Relaxed structures: I41md NbAs(103) on P-4m2 AlGaAs2(100) [zincblende (110)]

5 cells of NbAs(103) on 6 of AlGaAs2(100), with [3-1-1] along [010]; the film is strained by +1.4% and −0.7% in the plane and −0.2% along its normal. The learned potential PET-MAD placed the film on the substrate, for up to three pairs of terminations. DFT then relaxed up to 6 Å on each side of the interface, with the rest of the substrate held and the rest of the film rigid, and the same atoms of each slab alone.

The interface (36 Al, 122 As, 36 Ga and 50 Nb atoms), relaxed in r2SCAN+rVV10:
244
Lattice="-7.9918 0 0 -3.9959 -17.0156 0 0 0 50.4" pbc="T T F"
As -9.993 -12.933 7.542
As -5.997 -12.933 7.542
As -5.997 -7.261 7.542
As -2.001 -7.261 7.542
As -5.997 -1.589 7.542
As -2.001 -1.589 7.542
Ga -7.995 -11.762 8.234
Ga -3.999 -11.762 8.234
Ga -7.995 -6.09 8.234
Ga -3.999 -6.09 8.234
Ga -7.995 -0.418 8.234
Ga -3.999 -0.418 8.234
Al -9.99 -14.169 9.674
Al -5.994 -14.169 9.674
Al -5.994 -8.497 9.674
Al -1.998 -8.497 9.674
Al -5.994 -2.825 9.674
Al -1.998 -2.825 9.674
As -7.994 -15.584 9.792
As -3.998 -15.584 9.792
As -7.994 -9.912 9.792
As -3.998 -9.912 9.792
As -7.994 -4.24 9.792
As -3.998 -4.24 9.792
As -9.987 -12.8 11.746
As -5.991 -12.8 11.746
As -5.991 -7.128 11.746
As -1.995 -7.128 11.746
As -5.991 -1.456 11.746
As -1.995 -1.456 11.746
Ga -7.988 -11.362 11.79
Ga -3.992 -11.362 11.79
Ga -7.988 -5.69 11.79
Ga -3.992 -5.69 11.79
Ga -7.988 -0.018 11.79
Ga -3.992 -0.018 11.79
As -7.992 -15.595 13.768
As -3.996 -15.595 13.768
Al -9.99 -14.18 13.768
Al -5.994 -14.18 13.768
As -7.992 -9.923 13.768
As -3.996 -9.923 13.768
Al -5.994 -8.508 13.768
Al -1.998 -8.508 13.768
As -7.992 -4.251 13.768
As -3.996 -4.251 13.768
Al -5.994 -2.836 13.768
Al -1.998 -2.836 13.768
As -9.99 -12.765 15.766
As -5.994 -12.765 15.766
Ga -7.992 -11.344 15.766
Ga -3.996 -11.344 15.766
As -5.994 -7.093 15.766
As -1.998 -7.093 15.766
Ga -7.992 -5.672 15.766
Ga -3.996 -5.672 15.766
As -5.994 -1.421 15.766
As -1.998 -1.421 15.766
Ga -3.996 0 15.766
Ga 0 0 15.766
As -7.992 -15.595 17.764
As -3.996 -15.595 17.764
Al -9.99 -14.18 17.764
Al -5.994 -14.18 17.764
As -7.992 -9.923 17.764
As -3.996 -9.923 17.764
Al -5.994 -8.508 17.764
Al -1.998 -8.508 17.764
As -7.992 -4.251 17.764
As -3.996 -4.251 17.764
Al -5.994 -2.836 17.764
Al -1.998 -2.836 17.764
As -9.99 -12.765 19.762
As -5.994 -12.765 19.762
Ga -7.992 -11.344 19.762
Ga -3.996 -11.344 19.762
As -5.994 -7.093 19.762
As -1.998 -7.093 19.762
Ga -7.992 -5.672 19.762
Ga -3.996 -5.672 19.762
As -5.994 -1.421 19.762
As -1.998 -1.421 19.762
Ga -3.996 0 19.762
Ga 0 0 19.762
As -7.992 -15.595 21.76
As -3.996 -15.595 21.76
Al -9.99 -14.18 21.76
Al -5.994 -14.18 21.76
As -7.992 -9.923 21.76
As -3.996 -9.923 21.76
Al -5.994 -8.508 21.76
Al -1.998 -8.508 21.76
As -7.992 -4.251 21.76
As -3.996 -4.251 21.76
Al -5.994 -2.836 21.76
Al -1.998 -2.836 21.76
As -9.99 -12.765 23.758
As -5.994 -12.765 23.758
Ga -7.992 -11.344 23.758
Ga -3.996 -11.344 23.758
As -5.994 -7.093 23.758
As -1.998 -7.093 23.758
Ga -7.992 -5.672 23.758
Ga -3.996 -5.672 23.758
As -5.994 -1.421 23.758
As -1.998 -1.421 23.758
Ga -3.996 0 23.758
Ga 0 0 23.758
As -3.975 -15.596 25.725
As -8.003 -15.547 25.733
As -7.987 -4.241 25.718
Al -1.998 -2.846 25.713
Al -10.019 -14.169 25.753
Al -5.97 -14.182 25.753
As -3.963 -9.958 25.812
As -7.972 -9.942 25.772
Al -9.975 -8.502 25.813
Al -5.947 -8.518 25.766
As -3.979 -4.262 25.752
Al -5.965 -2.853 25.764
As -1.95 -1.258 27.546
Ga -7.964 -5.741 27.639
Ga -8.03 -17.003 27.68
Ga -8.086 -11.511 27.671
As -5.908 -7.016 27.715
Ga -7.845 -0.031 27.683
As -10.079 -12.865 27.827
As -6 -12.796 27.77
Ga -3.855 -5.588 27.807
As -5.914 -1.502 27.805
Ga -4.043 -11.333 27.884
As -1.975 -7.112 27.881
As -7.678 -4.091 29.401
Al -1.672 -2.664 29.435
Al -5.824 -14.468 29.515
As -8.369 -10.047 29.518
Al -6.4 -8.623 29.46
As -3.807 -15.832 29.771
Al -9.871 -14.357 29.775
As -4.277 -9.779 29.814
As -3.645 -4.046 29.769
As -7.85 -15.8 29.851
Al -2.194 -8.461 30.017
Al -5.713 -2.669 30.038
As -1.213 -1.417 31.529
As -6.657 -11.612 31.568
As -7.372 -8.058 31.635
As -8.344 -4.784 31.619
As -5.852 -14.924 31.964
As -5.764 -0.754 31.962
As -3.259 -10.911 32.056
As -10.587 -14.151 32.189
Nb -8.764 -10.224 32.221
As -4.162 -7.356 32.166
Nb -7.982 -13.65 32.283
Nb -9.596 -6.916 32.312
As -5.077 -4.001 32.292
Nb -2.541 -3.498 32.276
Nb -3.296 -0.049 32.263
Nb -3.888 -16.4 32.701
Nb -5.492 -9.553 32.777
Nb -4.745 -12.859 32.905
Nb -6.36 -6.096 32.944
Nb -7.251 -2.717 32.863
As -8.808 -12.034 34.136
As -8.049 -15.477 34.162
As -9.584 -8.679 34.165
As -2.441 -5.247 34.177
As -3.26 -1.852 34.165
As -8.002 -1.104 34.743
Nb -5.452 -0.581 34.711
As -4.749 -14.755 34.77
Nb -10.221 -14.157 34.764
As -5.569 -11.277 34.764
Nb -3.015 -10.761 34.768
As -6.351 -7.953 34.772
Nb -3.813 -7.375 34.771
As -7.191 -4.483 34.805
Nb -4.624 -3.96 34.82
Nb -6.2 -16.836 35.416
Nb -6.978 -13.432 35.42
Nb -7.774 -10.037 35.445
Nb -8.567 -6.633 35.431
Nb -1.407 -3.216 35.449
As -10.237 -15.967 36.703
As -3.045 -12.564 36.703
As -3.844 -9.161 36.703
As -4.643 -5.758 36.703
As -5.442 -2.355 36.703
As -7.004 -15.232 37.349
As -7.804 -11.829 37.349
As -8.603 -8.426 37.349
As -1.41 -5.023 37.349
As -2.209 -1.62 37.349
Nb -4.448 -14.674 37.364
Nb -5.247 -11.271 37.364
Nb -6.046 -7.868 37.364
Nb -6.846 -4.465 37.364
Nb -7.645 -1.062 37.364
Nb -9.214 -13.939 38.007
Nb -10.013 -10.536 38.007
Nb -2.82 -7.133 38.007
Nb -3.619 -3.73 38.007
Nb -4.419 -0.327 38.007
As -4.435 -16.459 39.298
As -5.234 -13.056 39.298
As -6.034 -9.653 39.298
As -6.833 -6.25 39.298
As -7.632 -2.847 39.298
As -9.265 -15.739 39.884
As -10.065 -12.336 39.884
As -2.872 -8.933 39.884
As -3.671 -5.53 39.884
As -4.47 -2.127 39.884
Nb -6.66 -15.174 39.966
Nb -7.459 -11.771 39.966
Nb -8.258 -8.367 39.966
Nb -9.057 -4.964 39.966
Nb -1.865 -1.561 39.966
Nb -3.492 -14.449 40.745
Nb -4.291 -11.046 40.745
Nb -5.091 -7.643 40.745
Nb -5.89 -4.24 40.745
Nb -6.689 -0.837 40.745
As -6.82 -17.003 41.911
As -7.619 -13.6 41.911
As -8.418 -10.197 41.911
As -9.217 -6.794 41.911
As -2.025 -3.391 41.911
Nb -8.941 -15.699 42.333
Nb -9.741 -12.296 42.333
Nb -2.548 -8.893 42.333
Nb -3.347 -5.49 42.333
Nb -4.146 -2.087 42.333
Nb -5.554 -14.917 42.618
Nb -6.353 -11.513 42.618
Nb -7.152 -8.11 42.618
Nb -7.951 -4.707 42.618
Nb -0.759 -1.304 42.618
As -11.311 -16.191 42.909
As -4.118 -12.788 42.909
As -4.917 -9.385 42.909
As -5.717 -5.982 42.909
As -6.516 -2.579 42.909

The strained slab of I41md NbAs(103) alone (50 As and 50 Nb atoms), relaxed in r2SCAN+rVV10:
100
Lattice="-7.9918 0 0 -3.9959 -17.0156 0 0 0 25.6" pbc="T T F"
As -5.873 -15.002 7.09
As -6.672 -11.599 7.09
As -7.471 -8.196 7.09
As -8.27 -4.793 7.09
As -1.078 -1.389 7.09
As -10.462 -14.226 7.674
As -3.269 -10.823 7.674
As -4.068 -7.42 7.674
As -4.867 -4.016 7.674
As -5.667 -0.613 7.674
Nb -7.92 -13.68 7.936
Nb -8.72 -10.277 7.936
Nb -9.519 -6.874 7.936
Nb -2.326 -3.47 7.936
Nb -3.125 -0.067 7.936
Nb -3.908 -16.345 8.357
Nb -4.707 -12.942 8.357
Nb -5.506 -9.539 8.357
Nb -6.305 -6.136 8.357
Nb -7.104 -2.732 8.357
As -7.999 -15.49 9.752
As -8.799 -12.087 9.752
As -9.598 -8.684 9.752
As -2.405 -5.281 9.752
As -3.204 -1.878 9.752
As -4.743 -14.747 10.284
Nb -10.202 -14.2 10.314
As -5.542 -11.344 10.284
Nb -3.01 -10.797 10.314
As -6.342 -7.94 10.284
Nb -3.809 -7.394 10.314
As -7.141 -4.537 10.284
Nb -4.608 -3.991 10.314
As -7.94 -1.134 10.284
Nb -5.407 -0.588 10.314
Nb -6.148 -16.859 10.973
Nb -6.947 -13.456 10.973
Nb -7.747 -10.053 10.973
Nb -8.546 -6.649 10.973
Nb -1.353 -3.246 10.973
As -10.207 -15.991 12.244
As -3.015 -12.588 12.244
As -3.814 -9.184 12.244
As -4.613 -5.781 12.244
As -5.412 -2.378 12.244
As -6.975 -15.256 12.89
Nb -4.418 -14.698 12.906
As -7.774 -11.853 12.89
Nb -5.218 -11.295 12.906
As -8.573 -8.449 12.89
Nb -6.017 -7.891 12.906
As -1.38 -5.046 12.89
Nb -6.816 -4.488 12.906
As -2.18 -1.643 12.89
Nb -7.615 -1.085 12.906
Nb -9.184 -13.963 13.548
Nb -9.983 -10.56 13.548
Nb -2.791 -7.157 13.548
Nb -3.59 -3.753 13.548
Nb -4.389 -0.35 13.548
As -4.406 -16.483 14.839
As -5.205 -13.079 14.839
As -6.004 -9.676 14.839
As -6.803 -6.273 14.839
As -7.602 -2.87 14.839
As -9.236 -15.762 15.425
As -10.035 -12.359 15.425
As -2.842 -8.956 15.425
As -3.642 -5.553 15.425
As -4.441 -2.15 15.425
Nb -6.63 -15.197 15.507
Nb -7.429 -11.794 15.507
Nb -8.228 -8.391 15.507
Nb -9.028 -4.988 15.507
Nb -1.835 -1.585 15.507
Nb -3.462 -14.473 16.286
Nb -4.262 -11.07 16.286
Nb -5.061 -7.666 16.286
Nb -5.86 -4.263 16.286
Nb -6.659 -0.86 16.286
As -7.589 -13.623 17.453
As -8.388 -10.22 17.453
As -9.188 -6.817 17.453
As -1.995 -3.414 17.453
As -2.794 -0.011 17.453
Nb -8.912 -15.723 17.874
Nb -9.711 -12.319 17.874
Nb -2.518 -8.916 17.874
Nb -3.317 -5.513 17.874
Nb -4.117 -2.11 17.874
Nb -5.524 -14.94 18.16
Nb -6.323 -11.537 18.16
Nb -7.122 -8.134 18.16
Nb -7.922 -4.731 18.16
Nb -0.729 -1.327 18.16
As -11.281 -16.214 18.451
As -4.088 -12.811 18.451
As -4.888 -9.408 18.451
As -5.687 -6.005 18.451
As -6.486 -2.602 18.451

The interface (36 Al, 122 As, 36 Ga and 50 Nb atoms), relaxed in r2SCAN+rVV10:
244
Lattice="-7.9918 0 0 -3.9959 -17.0156 0 0 0 50.4" pbc="T T F"
As -8.001 -15.775 7.536
As -4.005 -15.775 7.536
As -8.001 -10.103 7.536
As -4.005 -10.103 7.536
As -8.001 -4.431 7.536
As -4.005 -4.431 7.536
Al -9.998 -14.589 8.193
Al -6.002 -14.589 8.193
Al -9.998 -8.917 8.193
Al -6.002 -8.917 8.193
Al -6.002 -3.245 8.193
Al -2.006 -3.245 8.193
Ga -7.992 -16.994 9.683
Ga -3.996 -16.994 9.683
Ga -7.992 -11.322 9.683
Ga -3.996 -11.322 9.683
Ga -7.992 -5.65 9.683
Ga -3.996 -5.65 9.683
As -9.991 -12.755 9.775
As -5.995 -12.755 9.775
As -5.995 -7.084 9.775
As -1.999 -7.084 9.775
As -5.995 -1.412 9.775
As -1.999 -1.412 9.775
As -7.995 -15.611 11.75
As -3.999 -15.611 11.75
As -7.995 -9.939 11.75
As -3.999 -9.939 11.75
As -7.995 -4.267 11.75
As -3.999 -4.267 11.75
Al -9.992 -14.188 11.775
Al -5.996 -14.188 11.775
Al -5.996 -8.516 11.775
Al -2 -8.516 11.775
Al -5.996 -2.844 11.775
Al -2 -2.844 11.775
As -9.99 -12.765 13.761
As -5.994 -12.765 13.761
Ga -7.992 -11.344 13.761
Ga -3.996 -11.344 13.761
As -5.994 -7.093 13.761
As -1.998 -7.093 13.761
Ga -7.992 -5.672 13.761
Ga -3.996 -5.672 13.761
As -5.994 -1.421 13.761
As -1.998 -1.421 13.761
Ga -3.996 0 13.761
Ga 0 0 13.761
As -7.992 -15.595 15.759
As -3.996 -15.595 15.759
Al -9.99 -14.18 15.759
Al -5.994 -14.18 15.759
As -7.992 -9.923 15.759
As -3.996 -9.923 15.759
Al -5.994 -8.508 15.759
Al -1.998 -8.508 15.759
As -7.992 -4.251 15.759
As -3.996 -4.251 15.759
Al -5.994 -2.836 15.759
Al -1.998 -2.836 15.759
As -9.99 -12.765 17.757
As -5.994 -12.765 17.757
Ga -7.992 -11.344 17.757
Ga -3.996 -11.344 17.757
As -5.994 -7.093 17.757
As -1.998 -7.093 17.757
Ga -7.992 -5.672 17.757
Ga -3.996 -5.672 17.757
As -5.994 -1.421 17.757
As -1.998 -1.421 17.757
Ga -3.996 0 17.757
Ga 0 0 17.757
As -7.992 -15.595 19.755
As -3.996 -15.595 19.755
Al -9.99 -14.18 19.755
Al -5.994 -14.18 19.755
As -7.992 -9.923 19.755
As -3.996 -9.923 19.755
Al -5.994 -8.508 19.755
Al -1.998 -8.508 19.755
As -7.992 -4.251 19.755
As -3.996 -4.251 19.755
Al -5.994 -2.836 19.755
Al -1.998 -2.836 19.755
As -9.99 -12.765 21.753
As -5.994 -12.765 21.753
Ga -7.992 -11.344 21.753
Ga -3.996 -11.344 21.753
As -5.994 -7.093 21.753
As -1.998 -7.093 21.753
Ga -7.992 -5.672 21.753
Ga -3.996 -5.672 21.753
As -5.994 -1.421 21.753
As -1.998 -1.421 21.753
Ga -3.996 0 21.753
Ga 0 0 21.753
As -7.992 -15.595 23.75
As -3.996 -15.595 23.75
Al -9.99 -14.18 23.75
Al -5.994 -14.18 23.75
As -7.992 -9.923 23.75
As -3.996 -9.923 23.75
Al -5.994 -8.508 23.75
Al -1.998 -8.508 23.75
As -7.992 -4.251 23.75
As -3.996 -4.251 23.75
Al -5.994 -2.836 23.75
Al -1.998 -2.836 23.75
As -5.999 -12.749 25.709
Ga -8.005 -11.363 25.692
Ga -3.971 -11.372 25.737
As -5.99 -7.083 25.729
As -2.016 -7.041 25.733
Ga -4.036 -5.661 25.742
Ga -7.944 -0.012 25.749
As -9.981 -12.788 25.765
Ga -7.979 -5.658 25.751
As -5.976 -1.472 25.82
As -1.979 -1.432 25.77
Ga -4.003 -0.012 25.785
As -7.965 -9.751 27.51
Al -6.012 -14.27 27.614
As -3.945 -15.524 27.697
As -3.946 -9.995 27.744
Al -5.869 -8.539 27.681
Al -2.057 -8.498 27.682
Al -2.074 -2.978 27.692
As -8.012 -15.62 27.82
Al -9.9 -14.092 27.846
As -7.984 -4.277 27.781
As -4.072 -4.329 27.805
Al -6.031 -2.808 27.924
As -5.784 -12.636 29.375
Ga -7.72 -11.149 29.4
Ga -7.801 -6.027 29.446
Ga -0.473 -0.126 29.434
As -2.454 -1.565 29.56
Ga -3.867 -5.837 29.738
As -9.675 -12.547 29.817
As -5.766 -7.37 29.805
As -1.863 -7.326 29.834
As -6.292 -1.233 29.857
Ga -8.217 -16.849 30.012
Ga -3.832 -11.19 29.971
As -7.218 -9.875 31.513
As -5.382 -16.495 31.626
As -6.357 -13.23 31.638
As -8.676 -3.022 31.585
As -7.87 -6.329 31.923
As -3.761 -9.163 32.021
As -5.28 -2.353 32.057
As -10.198 -15.775 32.192
As -4.613 -5.583 32.188
Nb -2.8 -1.637 32.221
Nb -7.638 -15.361 32.284
As -3.084 -12.44 32.325
Nb -8.551 -11.936 32.261
Nb -9.306 -8.482 32.262
Nb -2.011 -5.058 32.287
Nb -5.907 -7.82 32.699
Nb -5.242 -11.139 32.842
Nb -7.512 -0.967 32.788
Nb -6.763 -4.282 32.911
Nb -4.389 -14.529 32.952
As -2.831 -3.447 34.143
As -8.441 -13.683 34.172
As -9.267 -10.284 34.163
As -2.06 -6.887 34.164
As -3.61 -0.083 34.168
As -6.013 -9.54 34.739
Nb -3.461 -9.002 34.736
As -4.373 -16.381 34.784
Nb -9.822 -15.803 34.78
As -5.208 -12.902 34.808
Nb -10.627 -12.394 34.838
As -6.764 -6.173 34.77
Nb -4.243 -5.569 34.769
As -7.582 -2.691 34.772
Nb -5.031 -2.169 34.767
Nb -6.583 -15.056 35.438
Nb -7.418 -11.647 35.449
Nb -8.209 -8.254 35.422
Nb -8.99 -4.843 35.426
Nb -1.798 -1.451 35.448
As -10.651 -14.187 36.709
As -3.459 -10.784 36.709
As -4.258 -7.38 36.709
As -5.057 -3.977 36.709
As -5.856 -0.574 36.709
As -6.619 -16.855 37.355
Nb -4.063 -16.297 37.37
As -7.419 -13.451 37.355
Nb -4.862 -12.894 37.37
As -8.218 -10.048 37.355
Nb -5.662 -9.49 37.37
As -9.017 -6.645 37.355
Nb -6.461 -6.087 37.37
As -1.824 -3.242 37.355
Nb -7.26 -2.684 37.37
Nb -8.829 -15.562 38.013
Nb -9.628 -12.159 38.013
Nb -2.435 -8.755 38.013
Nb -3.235 -5.352 38.013
Nb -4.034 -1.949 38.013
As -4.85 -14.678 39.304
As -5.649 -11.275 39.304
As -6.448 -7.872 39.304
As -7.247 -4.469 39.304
As -8.046 -1.066 39.304
As -9.68 -13.958 39.89
As -2.487 -10.555 39.89
As -3.286 -7.152 39.89
As -4.086 -3.749 39.89
As -4.885 -0.346 39.89
Nb -6.275 -16.796 39.972
Nb -7.074 -13.393 39.972
Nb -7.873 -9.99 39.972
Nb -8.672 -6.587 39.972
Nb -1.48 -3.183 39.972
Nb -11.099 -16.072 40.751
Nb -3.906 -12.668 40.751
Nb -4.706 -9.265 40.751
Nb -5.505 -5.862 40.751
Nb -6.304 -2.459 40.751
As -7.234 -15.222 41.917
As -8.033 -11.819 41.917
As -8.832 -8.416 41.917
As -1.64 -5.013 41.917
As -2.439 -1.61 41.917
Nb -9.356 -13.919 42.339
Nb -10.155 -10.515 42.339
Nb -2.962 -7.112 42.339
Nb -3.761 -3.709 42.339
Nb -4.561 -0.306 42.339
Nb -5.169 -16.539 42.624
Nb -5.968 -13.136 42.624
Nb -6.767 -9.733 42.624
Nb -7.566 -6.33 42.624
Nb -8.366 -2.926 42.624
As -3.733 -14.41 42.915
As -4.532 -11.007 42.915
As -5.332 -7.604 42.915
As -6.131 -4.201 42.915
As -6.93 -0.798 42.915
